Relaxed point defects in Cu4Hf3O8 (R-3m)

Each is one defect in a periodic cell, named by the atoms that it adds and removes. Nearby atoms may have rearranged, and its site needn't be the most stable one. Unless it was free, the lattice is the bulk crystal's, which may come from another functional.

Cu in place of one O atom (Cu25Hf18O47, charge +1), loosely relaxed in r2SCAN:
90
Lattice="3.2439 -9.3642 5.7246 -6.4877 -7.4914 -5.7246 6.4877 -7.4914 -5.7246" pbc="T T T"
O -0.018 -15.107 -9.662
Hf 1.644 -14.268 -8.576
O 0.104 -13.207 -7.706
O 3.176 -13.086 -7.628
O 1.718 -10.294 -7.621
O 1.411 -15.908 -7.534
O -1.821 -10.225 -7.517
Cu 0.135 -12.923 -5.868
Cu 4.801 -15.949 -5.783
Cu 3.104 -13.007 -5.778
Cu 1.61 -10.35 -5.754
Cu 1.87 -21.507 -5.667
Cu 3.369 -18.967 -5.696
Cu 1.519 -15.952 -5.71
Cu 4.696 -10.392 -5.659
Cu -1.601 -10.322 -5.711
Cu 3.06 -7.513 -5.711
O 4.584 -16.084 -3.977
O 0.082 -12.801 -4.034
O -0.066 -18.759 -3.872
O 3.175 -18.678 -3.874
O -1.814 -16.097 -3.89
O 1.725 -16.094 -3.91
O -3.224 -13.114 -3.913
O 3.257 -13.128 -3.94
O 6.542 -12.94 -3.888
O 4.968 -10.511 -3.862
O -5.073 -10.421 -3.878
O -1.419 -10.338 -3.901
O 1.465 -10.315 -3.903
O 0.026 -7.474 -3.913
O -3.221 -7.256 -3.942
O 3.259 -7.283 -3.91
O 1.548 -21.58 -3.844
Cu 3.752 -21.128 -3.774
Hf -1.565 -12.169 -2.962
Hf 4.817 -17.808 -2.939
Hf 3.142 -15.008 -2.904
Hf 1.679 -12.109 -2.901
Hf 6.39 -9.445 -2.909
Hf 4.892 -6.614 -2.92
Hf -1.584 -6.51 -2.915
Hf 1.553 -17.826 -2.833
Hf -3.134 -14.976 -2.787
Hf 4.913 -12.311 -2.813
Hf -4.809 -12.179 -2.826
Hf -0.004 -9.352 -2.813
Hf 1.634 -6.56 -2.835
Hf 3.216 -3.765 -2.826
Hf -3.137 -3.66 -2.781
O -1.628 -13.911 -1.923
O 1.735 -13.925 -1.888
O -1.477 -8.248 -1.857
O -0.05 -17.084 -1.811
O 6.352 -17.083 -1.799
O 3.203 -16.887 -1.848
O 4.633 -14.078 -1.832
O 8.37 -13.926 -1.771
O -3.155 -11.472 -1.819
O 3.293 -11.512 -1.775
O 6.485 -11.292 -1.794
O 0.03 -11.244 -1.826
O 1.421 -8.284 -1.757
O 5.058 -8.287 -1.791
O -0.009 -5.763 -1.847
O 3.276 -5.651 -1.831
O 1.768 -2.773 -1.788
O -1.826 -2.641 -1.746
Cu 1.433 -14.008 -0.078
Cu 3.371 -16.865 -0.021
Cu -0.089 -16.698 -0.034
Cu 4.836 -14.159 -0.013
Cu -1.493 -13.864 -0.002
Cu -0.073 -11.424 0.01
Cu 3.282 -11.231 0.05
Cu 6.338 -11.183 0.026
Cu 4.863 -8.537 0.015
Cu 0.089 -5.578 -0.006
Cu 3.139 -5.58 -0.009
Cu 1.608 -2.977 0.025
Cu -2.745 -15.912 0.139
Cu 1.613 -8.28 0.07
O 5.083 -14.173 1.803
O 1.356 -14.101 1.757
O 0.035 -11.192 1.842
O 3.133 -11.002 1.883
O 1.806 -8.443 1.891
Hf 4.783 -10.347 2.925
Hf 1.601 -10.136 2.948
O 3.252 -9.312 4.034

Cu in place of one O atom (Cu25Hf18O47, charge +3), loosely relaxed in r2SCAN:
90
Lattice="3.2439 -9.3642 5.7246 -6.4877 -7.4914 -5.7246 6.4877 -7.4914 -5.7246" pbc="T T T"
O 0.051 -15.04 -9.577
Hf 1.642 -14.272 -8.342
O 0.118 -12.989 -7.838
O 3.232 -13.087 -7.593
O -1.712 -10.381 -7.552
O 1.856 -10.273 -7.588
O 1.401 -15.941 -7.42
Cu 0.095 -12.767 -5.923
Cu 1.654 -21.531 -5.759
Cu 3.242 -13.09 -5.762
Cu 0.155 -7.536 -5.758
Cu 3.284 -18.87 -5.725
Cu 0.016 -18.762 -5.698
Cu -1.565 -15.876 -5.69
Cu -1.551 -10.41 -5.716
Cu 1.656 -10.349 -5.74
Cu -6.357 -7.46 -5.684
Cu 1.576 -16.058 -5.624
Cu 4.905 -10.291 -5.603
O 0.017 -12.822 -4.055
O 4.6 -16.126 -4.041
O 6.506 -12.885 -3.972
O -3.438 -7.136 -3.956
O 1.386 -21.604 -3.95
O 0.042 -18.775 -3.871
O 3.281 -18.819 -3.86
O -1.747 -15.973 -3.871
O 3.287 -13.181 -3.94
O -3.171 -13.107 -3.915
O -1.438 -10.377 -3.887
O -5.119 -10.33 -3.891
O 1.438 -10.337 -3.914
O 0.035 -7.508 -3.942
O 3.188 -7.288 -3.947
O 1.786 -16.21 -3.843
O 4.955 -10.464 -3.791
Cu 3.319 -20.672 -3.205
Hf -1.625 -6.556 -3.075
Hf 4.952 -17.787 -2.974
Hf -4.812 -12.15 -2.958
Hf 1.669 -12.16 -2.961
Hf 4.813 -6.601 -3.034
Hf -1.593 -17.78 -2.936
Hf 3.192 -15.04 -2.881
Hf -1.558 -12.164 -2.874
Hf -3.137 -14.927 -2.768
Hf 4.913 -12.319 -2.802
Hf 6.371 -9.46 -2.806
Hf -0.012 -9.371 -2.815
Hf 1.577 -6.557 -2.797
Hf 3.135 -3.775 -2.818
Hf 1.63 -17.873 -2.719
Hf -2.919 -3.623 -2.557
O 6.461 -17.066 -1.864
O 3.331 -16.95 -1.854
O 1.761 -13.962 -1.914
O -1.55 -8.237 -1.946
O -0.129 -5.771 -1.921
O 0.028 -17.147 -1.786
O 4.673 -14.098 -1.825
O 8.307 -13.884 -1.841
O 3.263 -11.541 -1.827
O -3.224 -11.427 -1.843
O 0.058 -11.26 -1.813
O 6.515 -11.318 -1.797
O 5.082 -8.155 -1.777
O 3.266 -5.664 -1.843
O 1.782 -2.675 -1.806
O -1.74 -13.873 -1.722
O 1.377 -8.287 -1.749
O -1.584 -2.539 -1.686
Cu 1.53 -14.013 -0.088
Cu -1.748 -8.465 -0.137
Cu 0.005 -5.562 -0.084
Cu -0.082 -16.845 -0.007
Cu 6.403 -16.841 -0.046
Cu 4.828 -14.155 0.004
Cu 0.13 -11.343 0.024
Cu 3.281 -11.28 -0.016
Cu 3.244 -5.655 -0.014
Cu 1.574 -2.788 0.013
Cu -2.318 -13.733 0.089
Cu 1.614 -8.29 0.06
O 1.241 -14.057 1.732
O 5.009 -14.171 1.832
O 3.245 -10.977 1.794
O 0.135 -11.291 1.863
O 1.864 -8.408 1.865
Hf 1.685 -10.146 2.821
O 3.31 -9.333 3.931

Cu in place of one O atom (Cu25Hf18O47, charge -1), loosely relaxed in r2SCAN:
90
Lattice="3.2439 -9.3642 5.7246 -6.4877 -7.4914 -5.7246 6.4877 -7.4914 -5.7246" pbc="T T T"
O -0.13 -15.196 -9.655
Hf 1.592 -14.15 -8.846
Hf -3.197 -11.304 -8.548
O 1.507 -15.793 -7.657
O 0.12 -13.271 -7.732
O 3.144 -13.015 -7.713
O 1.787 -10.3 -7.668
O -1.769 -10.207 -7.542
Cu 0.162 -12.905 -5.916
Cu 3.331 -18.844 -5.756
Cu 1.713 -15.907 -5.825
Cu 3.054 -13.034 -5.847
Cu 1.59 -10.368 -5.787
Cu 4.742 -15.873 -5.749
Cu -1.532 -10.271 -5.732
Cu 4.788 -10.35 -5.706
Cu 0.099 -7.527 -5.723
Cu 3.061 -7.525 -5.689
Cu 2.402 -21.609 -5.514
O 0.063 -12.775 -4.083
O 1.782 -16.101 -3.992
O 3.217 -13.13 -3.987
O -3.139 -7.257 -3.964
Cu 4.12 -20.543 -3.919
O -0.033 -18.806 -3.883
O 3.191 -18.635 -3.896
O 4.621 -16.053 -3.944
O -3.219 -13.169 -3.869
O 6.513 -13.005 -3.872
O -5.062 -10.493 -3.858
O 5.044 -10.471 -3.894
O -1.376 -10.282 -3.915
O 1.465 -10.341 -3.911
O 0.016 -7.496 -3.882
O 3.243 -7.332 -3.88
O 1.484 -21.685 -3.831
O -1.779 -16.097 -3.788
Hf -1.605 -12.125 -2.996
Hf 1.55 -17.791 -2.85
Hf 4.88 -17.781 -2.919
Hf 3.158 -14.991 -2.908
Hf 4.866 -12.255 -2.895
Hf 1.599 -12.14 -2.868
Hf 4.878 -6.654 -2.866
Hf 1.615 -6.557 -2.869
Hf 0.046 -9.377 -2.753
Hf 6.487 -9.444 -2.823
Hf -1.624 -6.543 -2.815
Hf -3.021 -15.004 -2.52
O 1.72 -13.958 -1.89
O -1.514 -13.819 -1.937
O -3.197 -11.429 -1.872
O -0.048 -17.116 -1.838
O 6.38 -17.033 -1.781
O 3.198 -16.864 -1.837
O 4.61 -14.019 -1.841
O 3.266 -11.497 -1.831
O 0.007 -11.256 -1.787
O 6.459 -11.341 -1.793
O -1.454 -8.305 -1.811
O 0.012 -5.791 -1.812
O 3.25 -5.681 -1.79
O 1.808 -2.809 -1.772
O -1.792 -2.591 -1.796
O 8.436 -13.908 -1.651
O 1.45 -8.267 -1.714
O 5.104 -8.341 -1.696
Cu -0.189 -16.642 -0.064
Cu 1.335 -14.006 -0.068
Cu -1.472 -14.271 0.011
Cu 4.822 -14.105 -0.016
Cu 6.261 -11.253 0.022
Cu 3.341 -11.248 -0.012
Cu 0.112 -5.655 0.021
Cu 3.094 -5.734 0.038
Cu 1.61 -3.007 0.041
Cu -2.747 -16.241 0.067
Cu 4.88 -8.558 0.112
Cu 1.742 -8.184 0.116
Cu -0.547 -12.103 0.157
O 1.526 -14.162 1.786
O 5.092 -14.165 1.801
O 0.081 -11.03 1.794
O 3.141 -11.013 1.799
O 1.92 -8.342 1.953
Hf 0.221 -12.983 2.777
Hf 4.772 -10.428 2.889
Hf 1.595 -10.097 2.862
Hf 1.658 -4.799 2.902
O 3.24 -9.51 4.002

Cu in place of one O atom (Cu25Hf18O47, charge -3), loosely relaxed in r2SCAN:
90
Lattice="3.2439 -9.3642 5.7246 -6.4877 -7.4914 -5.7246 6.4877 -7.4914 -5.7246" pbc="T T T"
O -0.218 -15.125 -9.662
Hf 1.65 -14.218 -8.923
Hf -1.61 -13.992 -8.603
Hf 1.661 -19.599 -8.436
O 3.129 -13.039 -7.763
O 1.805 -10.409 -7.787
O 0.138 -13.203 -7.741
O 1.369 -15.785 -7.639
O -1.794 -10.254 -7.588
Cu 0.179 -12.963 -5.877
Cu 3.064 -12.961 -5.886
Cu 1.688 -10.486 -5.897
Cu 1.549 -15.851 -5.812
Cu -1.566 -10.379 -5.779
Cu 4.761 -10.428 -5.813
Cu 3.072 -7.524 -5.691
Cu 3.741 -19.372 -5.62
Cu -4.894 -10.302 -5.612
Cu 2.501 -21.545 -5.484
O 1.814 -16.095 -4.012
O 3.267 -13.125 -4.015
O 0.043 -12.847 -4.027
O 4.989 -10.479 -3.964
O -1.392 -10.395 -3.965
O 1.523 -10.438 -4.031
O 1.346 -21.582 -3.856
O 3.242 -18.601 -3.874
O 4.7 -16.066 -3.95
O -3.319 -13.055 -3.852
O 0.042 -7.488 -3.914
O 3.265 -7.26 -3.891
O -0.101 -18.692 -3.84
O -1.816 -16.046 -3.756
O 6.561 -12.927 -3.809
O -5.119 -10.366 -3.797
O -3.066 -7.458 -3.817
Cu 3.891 -20.873 -3.533
Hf 1.616 -17.833 -2.9
Hf 4.918 -17.825 -2.943
Hf 3.208 -15.02 -2.931
Hf 1.629 -12.198 -2.886
Hf 4.873 -12.249 -2.887
Hf 0.079 -9.4 -2.945
Hf -1.587 -12.159 -2.834
Hf 6.322 -9.355 -2.842
Hf 1.622 -6.578 -2.836
Hf -1.633 -6.594 -2.749
Hf -1.625 -17.673 -2.563
Hf -3.276 -14.928 -2.638
O -1.691 -13.936 -1.997
O 3.261 -16.865 -1.857
O 1.796 -14.001 -1.933
O 4.651 -14.017 -1.852
O 0.08 -11.208 -1.861
O -1.814 -2.731 -1.935
O 6.433 -17.137 -1.766
O 3.271 -11.513 -1.789
O -3.169 -11.417 -1.758
O 6.379 -11.234 -1.757
O -1.306 -8.419 -1.805
O 1.519 -8.369 -1.841
O 3.209 -5.604 -1.78
O 0.168 -17.098 -1.747
O 5.004 -8.225 -1.688
O 0.064 -5.889 -1.711
O 1.785 -2.702 -1.7
O 8.305 -13.833 -1.634
Cu 1.053 -14.116 -0.111
Cu -0.238 -12.089 -0.052
Cu 3.425 -16.781 -0.023
Cu -0.353 -16.374 -0.02
Cu -2.696 -16.174 0.041
Cu 4.796 -14.148 -0.018
Cu 3.387 -11.225 0.049
Cu -1.527 -8.393 -0.012
Cu 1.711 -8.308 0.001
Cu 6.153 -11.086 0.064
Cu 4.826 -8.457 0.135
Cu 0.102 -5.71 0.105
Cu 3.089 -5.611 0.051
Cu -1.463 -14.127 0.153
O 0.078 -11.043 1.727
O 1.664 -14.314 1.827
O 4.993 -14.167 1.812
O 1.827 -8.435 1.839
O 3.319 -10.972 1.887
Hf 0.209 -13.088 2.499
Hf 1.64 -10.238 2.812
Hf 6.384 -13.09 2.862
O 3.09 -9.365 4.021

Cu in place of one O atom (Cu25Hf18O47, charge +2, atomic moments summing to 0.8 μB), loosely relaxed in r2SCAN:
90
Lattice="3.2439 -9.3642 5.7246 -6.4877 -7.4914 -5.7246 6.4877 -7.4914 -5.7246" pbc="T T T"
O 0.021 -15.051 -9.605
Hf 1.642 -14.249 -8.459
Hf 3.432 -11.129 -8.393
O 0.103 -13.103 -7.733
O 3.205 -13.078 -7.602
O 1.753 -10.289 -7.607
O 1.417 -15.915 -7.494
O -1.818 -10.278 -7.509
Cu 0.115 -12.842 -5.87
Cu 3.197 -13.006 -5.762
Cu 1.893 -21.529 -5.674
Cu 3.353 -18.982 -5.681
Cu -1.558 -16.02 -5.718
Cu 1.539 -16.01 -5.681
Cu -1.645 -10.391 -5.696
Cu 1.625 -10.351 -5.746
Cu 4.813 -10.4 -5.659
O 4.587 -16.102 -4.01
O 0.066 -12.819 -4.022
O -3.322 -7.181 -3.962
O 1.483 -21.584 -3.869
O -0.021 -18.765 -3.879
O 1.748 -16.151 -3.889
O -1.789 -16.047 -3.907
O -3.196 -13.102 -3.912
O 3.277 -13.142 -3.935
O 6.556 -12.926 -3.913
O 4.983 -10.504 -3.852
O -5.072 -10.389 -3.889
O -1.441 -10.377 -3.881
O 1.445 -10.318 -3.906
O 0.022 -7.488 -3.933
O 3.256 -7.272 -3.926
O 3.211 -18.751 -3.842
Cu 3.543 -20.861 -3.54
Hf -1.596 -6.518 -2.99
Hf 4.861 -17.786 -2.949
Hf 3.149 -15.019 -2.903
Hf -4.795 -12.163 -2.857
Hf -1.548 -12.189 -2.901
Hf 1.688 -12.114 -2.916
Hf 6.39 -9.457 -2.888
Hf 4.86 -6.593 -2.928
Hf 1.577 -17.85 -2.771
Hf -3.144 -14.953 -2.814
Hf 4.932 -12.325 -2.813
Hf -0.028 -9.365 -2.817
Hf 1.611 -6.57 -2.835
Hf 3.168 -3.767 -2.822
O 1.755 -13.93 -1.892
O -1.518 -8.232 -1.902
O -0.051 -5.773 -1.877
O -0.037 -17.101 -1.815
O 6.392 -17.068 -1.831
O 3.249 -16.9 -1.849
O 4.656 -14.097 -1.843
O -1.692 -13.924 -1.823
O 8.364 -13.914 -1.783
O -3.168 -11.466 -1.802
O 3.304 -11.519 -1.801
O 6.507 -11.292 -1.799
O 0.044 -11.249 -1.813
O 1.397 -8.292 -1.77
O 5.076 -8.253 -1.796
O 3.254 -5.655 -1.831
O 1.745 -2.729 -1.814
O -1.721 -2.592 -1.73
Cu 1.503 -14 -0.072
Cu -1.698 -8.424 -0.091
Cu 3.444 -16.816 -0.029
Cu 6.367 -16.821 -0.02
Cu -0.133 -16.714 -0.045
Cu 4.843 -14.192 -0.019
Cu 0.003 -11.381 0.022
Cu 3.286 -11.246 0.015
Cu 6.409 -11.175 0.021
Cu 0.078 -5.595 -0.03
Cu 3.138 -5.577 -0.008
Cu 1.595 -2.916 0.006
Cu -2.934 -16.361 0.058
Cu -1.901 -13.971 0.087
Cu 1.602 -8.283 0.05
O 5.051 -14.178 1.803
O 1.301 -14.066 1.75
O 3.158 -10.988 1.833
O 0.062 -11.234 1.856
O 1.809 -8.42 1.864
Hf 4.823 -10.328 2.838
Hf 1.622 -10.13 2.876
O 3.266 -9.319 3.954

Cu in place of one O atom (Cu25Hf18O47, charge +4, atomic moments summing to 1 μB), loosely relaxed in r2SCAN:
90
Lattice="3.2439 -9.3642 5.7246 -6.4877 -7.4914 -5.7246 6.4877 -7.4914 -5.7246" pbc="T T T"
O 0.097 -15.008 -9.562
Hf 1.693 -14.329 -8.294
O 1.666 -10.48 -7.759
O 0.164 -13.037 -7.725
O 3.271 -13.093 -7.592
O -1.733 -10.298 -7.505
O 1.418 -16.01 -7.417
Cu 3.338 -13.065 -5.765
Cu 0.111 -12.873 -5.836
Cu 1.55 -10.463 -5.85
Cu 1.68 -21.437 -5.69
Cu 3.203 -18.841 -5.705
Cu -1.613 -15.881 -5.705
Cu -1.608 -10.343 -5.677
Cu -6.325 -7.468 -5.678
Cu -3.359 -7.489 -5.708
Cu 1.57 -16.073 -5.621
Cu 4.856 -10.316 -5.615
O 4.599 -16.147 -4.067
O 0.015 -12.854 -3.998
O 6.523 -12.878 -3.967
O 1.451 -10.376 -4
O 0.081 -7.484 -3.962
O 3.283 -7.22 -3.959
O 0.005 -18.747 -3.862
O -1.799 -16.012 -3.894
O 3.306 -13.172 -3.944
O -3.195 -13.089 -3.911
O -1.434 -10.367 -3.867
O -5.101 -10.342 -3.884
O -3.401 -7.154 -3.928
O 1.651 -21.483 -3.84
O 3.177 -18.822 -3.845
O 1.772 -16.16 -3.838
O 4.949 -10.468 -3.806
Hf -1.577 -6.562 -3.061
Hf 4.881 -17.805 -3.039
Hf 1.682 -12.166 -2.957
Hf 4.869 -6.584 -2.966
Cu 3.26 -20.621 -2.926
Hf 3.213 -15.019 -2.886
Hf -1.56 -12.153 -2.869
Hf -4.819 -12.148 -2.927
Hf 0.049 -9.368 -2.87
Hf -3.167 -14.924 -2.813
Hf 4.917 -12.31 -2.805
Hf 6.37 -9.458 -2.849
Hf 1.622 -6.546 -2.817
Hf 3.148 -3.723 -2.784
Hf 1.55 -17.791 -2.699
Hf -2.935 -3.65 -2.627
O -1.478 -8.242 -1.956
O 3.311 -16.942 -1.873
O 1.787 -13.969 -1.916
O -0.066 -5.757 -1.935
O 6.351 -17.164 -1.843
O -0.067 -17.115 -1.775
O 4.707 -14.101 -1.843
O -1.712 -13.917 -1.8
O 8.309 -13.891 -1.789
O 3.267 -11.544 -1.816
O -3.218 -11.43 -1.81
O 6.504 -11.298 -1.797
O 0.084 -11.236 -1.836
O 1.449 -8.287 -1.798
O 5.096 -8.172 -1.784
O 3.302 -5.631 -1.844
O 1.761 -2.698 -1.8
O -1.656 -2.561 -1.693
Cu -1.683 -8.471 -0.152
Cu 3.399 -16.873 -0.054
Cu 1.529 -14.007 -0.1
Cu -2.371 -13.643 -0.072
Cu 0.013 -5.557 -0.086
Cu 6.384 -16.846 -0.04
Cu 4.94 -14.153 -0.025
Cu 0.168 -11.333 -0.001
Cu 3.208 -11.306 0
Cu 6.498 -11.276 0.032
Cu 1.657 -8.318 0.026
Cu 3.266 -5.652 -0.013
Cu 1.571 -2.778 0.023
O 1.263 -14.071 1.721
O 5.131 -14.152 1.797
O 0.091 -11.299 1.842
O 3.16 -10.993 1.814
O 1.807 -8.416 1.857
Hf 4.821 -10.303 2.79
Hf 1.622 -10.133 2.844
O 3.256 -9.325 3.934

Cu in place of one O atom (Cu25Hf18O47, charge -2, atomic moments summing to 0.8 μB), loosely relaxed in r2SCAN:
90
Lattice="3.2439 -9.3642 5.7246 -6.4877 -7.4914 -5.7246 6.4877 -7.4914 -5.7246" pbc="T T T"
O -0.165 -15.172 -9.672
Hf 1.603 -14.122 -8.914
Hf 1.631 -19.738 -8.491
O 1.471 -15.766 -7.676
O 0.109 -13.272 -7.742
O 3.141 -13.014 -7.729
O 1.837 -10.331 -7.698
O -1.771 -10.226 -7.574
Cu 0.159 -12.974 -5.916
Cu 3.039 -13.021 -5.86
Cu 1.691 -15.868 -5.846
Cu 1.658 -10.398 -5.81
Cu -1.526 -10.282 -5.766
Cu 4.811 -10.346 -5.763
Cu 3.391 -18.909 -5.737
Cu 4.777 -15.906 -5.725
Cu 3.072 -7.564 -5.672
Cu 0.114 -7.519 -5.716
Cu -1.626 -15.986 -5.596
Cu 2.534 -21.581 -5.474
O 0.043 -12.815 -4.085
O 1.809 -16.106 -4.016
O 3.217 -13.132 -3.994
O -1.371 -10.287 -3.953
O 1.409 -21.676 -3.864
O -0.052 -18.776 -3.883
O 3.23 -18.636 -3.881
O 4.651 -16.062 -3.92
O -3.277 -13.144 -3.859
O -5.08 -10.474 -3.852
O 5.033 -10.459 -3.937
O 1.483 -10.397 -3.94
O 0.025 -7.509 -3.875
O -3.112 -7.335 -3.906
O 3.233 -7.335 -3.867
Cu 4.098 -20.584 -3.805
O -1.787 -16.05 -3.764
O 6.508 -12.989 -3.836
Hf -1.623 -12.119 -3.016
Hf 1.576 -17.801 -2.873
Hf 4.907 -17.791 -2.89
Hf 3.177 -14.997 -2.906
Hf 1.571 -12.187 -2.851
Hf 4.843 -12.224 -2.912
Hf 4.871 -6.614 -2.873
Hf 0.067 -9.396 -2.795
Hf 6.461 -9.404 -2.838
Hf -1.641 -6.581 -2.771
Hf 1.609 -6.565 -2.847
Hf 3.249 -3.798 -2.848
Hf -3.088 -14.967 -2.512
O 1.736 -13.997 -1.9
O -1.579 -13.794 -1.945
O -3.193 -11.412 -1.862
O -1.771 -2.62 -1.865
O 0.02 -17.11 -1.826
O 6.421 -17.054 -1.763
O 3.212 -16.869 -1.831
O 4.61 -13.993 -1.841
O 3.239 -11.495 -1.835
O -0.008 -11.261 -1.821
O 6.418 -11.294 -1.786
O -1.408 -8.372 -1.784
O 0.028 -5.849 -1.751
O 3.236 -5.656 -1.783
O 1.803 -2.775 -1.76
O 1.476 -8.31 -1.738
O 5.079 -8.316 -1.693
O 8.385 -13.881 -1.62
Cu 1.129 -14.063 -0.065
Cu -0.206 -16.522 -0.049
Cu -2.707 -16.244 0.044
Cu 4.801 -14.091 -0.012
Cu 3.336 -11.214 -0.02
Cu 6.22 -11.205 0.028
Cu 3.063 -5.726 0.045
Cu 1.609 -2.98 0.05
Cu -1.441 -14.26 0.058
Cu 1.746 -8.203 0.096
Cu 0.111 -5.691 0.069
Cu -0.478 -12.132 0.155
O 1.634 -14.244 1.832
O 5.045 -14.173 1.809
O 0.077 -11.002 1.77
O 3.203 -10.982 1.798
O 1.902 -8.343 1.936
Hf 0.265 -13.031 2.661
Hf 1.612 -10.121 2.835
Hf 4.801 -10.358 2.945
O 3.212 -9.479 4.006

Cu in place of one O atom (Cu25Hf18O47, charge -4, atomic moments summing to 0.7 μB), loosely relaxed in r2SCAN:
90
Lattice="3.2439 -9.3642 5.7246 -6.4877 -7.4914 -5.7246 6.4877 -7.4914 -5.7246" pbc="T T T"
O -0.2 -15.127 -9.663
Hf 1.676 -14.147 -8.961
Hf -1.599 -13.992 -8.628
Hf 1.644 -19.62 -8.449
O 1.784 -10.37 -7.788
O 0.115 -13.187 -7.749
O 3.138 -13.039 -7.736
O 1.389 -15.73 -7.624
O -1.766 -10.264 -7.615
Cu 0.176 -12.961 -5.884
Cu 3.179 -12.982 -5.854
Cu 1.697 -10.479 -5.898
Cu 1.582 -15.799 -5.799
Cu 4.685 -10.46 -5.782
Cu -1.529 -10.393 -5.808
Cu 3.095 -7.543 -5.704
Cu 3.732 -19.422 -5.626
Cu -4.893 -10.304 -5.602
Cu 2.503 -21.57 -5.502
O 1.819 -16.07 -3.994
O 3.262 -13.108 -3.961
O 0.05 -12.844 -4.03
O -1.394 -10.404 -3.99
O 1.524 -10.447 -4.024
O 1.312 -21.594 -3.892
O 3.251 -18.549 -3.903
O 4.709 -16.029 -3.943
O -3.345 -13.07 -3.865
O 4.992 -10.437 -3.926
O 0.05 -7.49 -3.913
O 3.264 -7.275 -3.903
O -0.091 -18.689 -3.828
O -1.807 -16.081 -3.754
O 6.522 -12.914 -3.815
O -5.113 -10.366 -3.79
O -3.057 -7.451 -3.818
Cu 3.878 -20.883 -3.545
Hf 4.93 -17.813 -2.957
Hf 0.067 -9.398 -2.963
Hf 1.637 -17.821 -2.91
Hf 3.225 -15.004 -2.908
Hf 1.611 -12.198 -2.864
Hf 4.858 -12.201 -2.875
Hf -1.603 -12.166 -2.843
Hf 6.372 -9.33 -2.804
Hf 1.63 -6.588 -2.839
Hf -1.648 -6.577 -2.718
Hf -3.292 -14.957 -2.634
Hf -1.61 -17.676 -2.535
O -1.688 -13.957 -2.064
O 3.274 -16.858 -1.851
O 1.796 -14.002 -1.914
O 0.055 -11.196 -1.867
O -1.867 -2.771 -1.916
O 6.453 -17.135 -1.781
O 4.654 -13.985 -1.826
O 3.251 -11.491 -1.767
O -3.191 -11.43 -1.776
O -1.303 -8.422 -1.809
O 1.518 -8.382 -1.845
O 3.22 -5.612 -1.785
O 0.193 -17.113 -1.73
O 8.269 -13.858 -1.668
O 6.391 -11.225 -1.742
O 5.012 -8.205 -1.685
O 0.082 -5.894 -1.72
O 1.804 -2.712 -1.685
Cu 1.035 -14.106 -0.103
Cu -0.258 -12.074 -0.063
Cu 3.428 -16.783 -0.02
Cu -0.351 -16.327 -0.042
Cu -2.709 -16.187 0.015
Cu 4.791 -14.124 0.002
Cu -1.546 -8.318 -0.012
Cu 1.731 -8.345 -0.004
Cu 3.07 -5.647 0.042
Cu -1.483 -14.128 0.145
Cu 3.405 -11.225 0.066
Cu 6.158 -11.08 0.076
Cu 4.837 -8.466 0.137
Cu 0.01 -5.711 0.098
O 0.075 -11.038 1.712
O 1.668 -14.31 1.832
O 4.985 -14.166 1.829
O 1.846 -8.486 1.83
O 3.348 -11.015 1.908
Hf 0.15 -13.134 2.456
Hf 1.653 -10.309 2.824
Hf 6.395 -13.096 2.861
O 3.08 -9.4 4.019

Cu in place of one Hf atom (Cu25Hf17O48, charge -3), relaxed in r2SCAN:
90
Lattice="3.2439 -9.3642 5.7246 -6.4877 -7.4914 -5.7246 6.4877 -7.4914 -5.7246" pbc="T T T"
O -0.026 -14.989 -9.658
Hf 1.627 -14.078 -8.631
Hf 1.611 -19.657 -8.542
O 1.448 -15.822 -7.612
O 0.016 -13.324 -7.578
O 3.216 -13.125 -7.598
O -1.844 -10.194 -7.498
O 1.847 -10.234 -7.54
Cu 1.558 -15.95 -5.79
Cu -0.009 -13.102 -5.761
Cu 3.239 -12.942 -5.802
Cu 4.887 -10.362 -5.772
Cu 3.253 -18.75 -5.687
Cu -1.574 -15.924 -5.735
Cu -3.223 -13.087 -5.706
Cu 1.62 -10.299 -5.727
Cu -1.65 -10.242 -5.682
Cu 0.018 -7.655 -5.654
Cu 3.251 -7.501 -5.692
O 5.033 -21.664 -3.951
O 1.686 -16.11 -4.01
O 4.805 -16.106 -3.958
O -0.056 -12.875 -3.953
O 3.251 -12.872 -4.03
O 5.089 -10.407 -3.957
O 1.443 -21.64 -3.898
O -0.002 -18.739 -3.903
O 3.247 -18.544 -3.873
O -1.814 -16.01 -3.925
O -3.252 -13.099 -3.891
O 6.547 -12.915 -3.903
O -5.016 -10.417 -3.901
O -1.473 -10.371 -3.862
O 1.396 -10.366 -3.913
O 0.028 -7.476 -3.857
O -3.227 -7.304 -3.928
O 3.229 -7.277 -3.876
Hf 1.67 -17.653 -2.853
Cu 3.24 -14.976 -2.856
Hf 1.666 -12.29 -2.905
Hf 4.82 -12.313 -2.878
Hf -1.61 -12.153 -2.851
Hf 6.45 -9.412 -2.887
Hf -1.622 -6.554 -2.864
Hf 4.867 -6.554 -2.866
Hf 0.039 -20.554 -2.841
Hf 4.824 -17.673 -2.828
Hf 0.036 -9.386 -2.819
Hf 1.618 -6.522 -2.825
O 3.243 -11.421 -1.856
O -1.773 -2.739 -1.868
O -0.057 -17.052 -1.826
O 6.545 -17.09 -1.776
O -1.791 -13.953 -1.848
O 8.306 -13.955 -1.806
O 1.686 -13.858 -1.772
O -3.238 -11.456 -1.785
O -0.008 -11.244 -1.821
O 6.49 -11.227 -1.825
O -1.452 -8.307 -1.83
O 1.454 -8.301 -1.782
O 5.047 -8.322 -1.833
O -0.016 -5.807 -1.801
O 3.271 -5.612 -1.797
O 1.772 -2.693 -1.829
O 3.24 -17.087 -1.703
O 4.8 -13.856 -1.72
Cu -0.004 -16.867 -0.017
Cu -1.578 -14.064 -0.042
Cu 1.548 -14.022 0.008
Cu 8.077 -14.037 0.006
Cu 0.002 -11.244 -0.002
Cu 3.238 -11.218 -0.041
Cu 6.488 -11.236 -0.002
Cu -1.544 -8.447 -0.011
Cu 1.576 -8.408 0.034
Cu 0.004 -5.618 0.014
Cu 1.62 -2.807 -0.002
Cu 4.93 -14.013 0.06
O 1.454 -14.167 1.825
O 0.01 -11.231 1.818
O 3.24 -11.018 1.781
O 1.793 -8.521 1.839
O 5.042 -14.142 1.882
Hf -0.039 -13.088 2.814
Hf 1.611 -10.32 2.847
Hf 4.878 -10.307 2.812
Hf 3.245 -7.491 2.858
O 3.254 -9.373 3.885
Cu 3.228 -9.386 5.701
